Relaxed surfaces of Lu3SbO7 (Cmcm)

Miller indices refer to the conventional cell with roughly a = 7.3 Å, b = 10.3 Å, c = 7.3 Å. A slab's termination, or an adsorbate's site, needn't be the most stable one. Unless it was free, the lattice is the bulk crystal's, which may come from another functional.

A (011) slab (24 Lu, 56 O and 8 Sb atoms), relaxed in r2SCAN:
88
Lattice="7.3158 0 0 0 12.6705 0 0 0 26.3454" pbc="T T F"
O 0 2.363 7.597
O 1.598 5.147 7.844
O 5.718 5.147 7.844
O 2.177 11.731 8.055
O 5.139 11.731 8.055
O 3.658 2.134 8.227
O 0 8.348 8.172
Sb 0 4.133 8.505
Lu 1.717 1.252 8.61
Lu 5.599 1.252 8.61
Sb 3.658 10.654 8.677
Lu 3.658 4.212 8.848
Lu 0 10.511 8.771
Lu 1.647 7.171 8.87
Lu 5.668 7.171 8.87
O 2.252 9.353 9.157
O 5.064 9.353 9.157
O 0 0.061 9.374
O 3.658 6.468 9.449
O 1.407 3.274 9.657
O 5.909 3.274 9.657
O 0 5.832 9.757
O 3.658 11.011 10.609
O 2.174 0.905 10.761
O 5.142 0.905 10.761
O 0 10.468 10.925
O 3.658 4.132 11.026
O 1.443 7.526 11.102
O 5.873 7.526 11.102
Lu 0 0.028 11.616
Lu 1.963 9.628 11.585
Lu 5.353 9.628 11.585
Sb 3.658 0.011 11.692
Sb 0 6.298 11.67
Lu 3.658 6.361 11.697
Lu 1.925 3.04 11.751
Lu 5.391 3.04 11.751
O 1.471 5.153 12.25
O 5.845 5.153 12.25
O 3.658 8.564 12.339
O 0 2.147 12.39
O 2.217 11.73 12.628
O 5.099 11.73 12.628
O 3.658 1.678 12.746
O 0 6.787 13.599
O 1.441 9.406 13.717
O 5.875 9.406 13.717
O 3.658 6.318 13.955
O 0 12.572 14.006
O 2.187 3.313 14.095
O 5.129 3.313 14.095
Lu 0 2.105 14.649
Lu 1.733 5.425 14.595
Lu 5.583 5.425 14.595
Sb 3.658 2.168 14.676
Lu 3.658 8.437 14.73
Sb 0 8.454 14.653
Lu 1.695 11.508 14.76
Lu 5.621 11.508 14.76
O 2.215 0.939 15.244
O 5.101 0.939 15.244
O 0 4.333 15.32
O 3.658 10.668 15.42
O 1.484 7.561 15.584
O 5.832 7.561 15.584
O 0 10.125 15.737
O 3.658 2.634 16.589
O 2.251 5.191 16.688
O 5.065 5.191 16.688
O 0 1.997 16.897
O 3.658 8.405 16.971
O 1.406 11.783 17.189
O 5.909 11.783 17.189
Lu 2.011 1.294 17.475
Lu 5.305 1.294 17.475
Lu 0 4.254 17.497
Lu 3.658 10.625 17.574
Lu 1.941 7.214 17.736
Lu 5.375 7.214 17.736
Sb 0 10.482 17.668
Sb 3.658 4.332 17.841
O 0 6.331 18.118
O 3.658 0.117 18.173
O 1.481 9.405 18.29
O 5.834 9.405 18.29
O 2.06 3.319 18.502
O 5.256 3.319 18.502
O 3.658 6.103 18.748

A (110) slab (12 Lu, 28 O and 4 Sb atoms), relaxed in r2SCAN with the first 19 atoms held:
44
Lattice="6.3262 0 0 0 7.3471 0 0 0 27.1777" pbc="T T F"
Lu 0.847 1.837 11.65
Sb 4.211 0 11.653
Sb 4.211 3.674 11.653
Lu 1.249 5.51 11.657
O 6.109 3.905 12.091
O 3.602 5.51 12.085
O 6.109 7.116 12.091
O 3.995 0.231 13.589
O 3.995 3.442 13.589
O 1.163 5.51 13.813
O 1.1 1.837 13.858
Lu 3.227 5.51 14.446
Lu 0 0 14.638
Lu 0 3.674 14.638
Lu 3.1 1.837 14.829
O 5.226 5.51 15.417
O 5.163 1.837 15.462
O 2.331 3.905 15.686
O 2.331 7.116 15.686
O 6.273 0.019 7.748
O 3.125 5.532 7.879
O 3.163 1.78 8.116
Lu 5.22 5.627 8.458
Lu 1.955 7.294 8.602
Lu 5.165 1.543 8.804
Lu 2.341 3.66 8.91
O 0.773 2.114 9.465
O 0.891 5.361 9.497
O 4.451 3.905 9.693
O 4.504 7.053 9.771
O 2.309 0.234 11.145
O 4.796 1.824 11.222
O 2.336 3.427 11.232
O 2.979 1.837 16.984
O 0.131 0.098 17.065
O 0.131 3.576 17.067
Sb 2.07 0.115 17.619
Lu 5.182 1.836 17.561
Sb 2.07 3.558 17.619
Lu 5.419 5.51 17.55
O 3.924 3.905 18.167
O 1.427 5.511 18.151
O 3.925 7.116 18.167
O 1.259 1.836 18.669
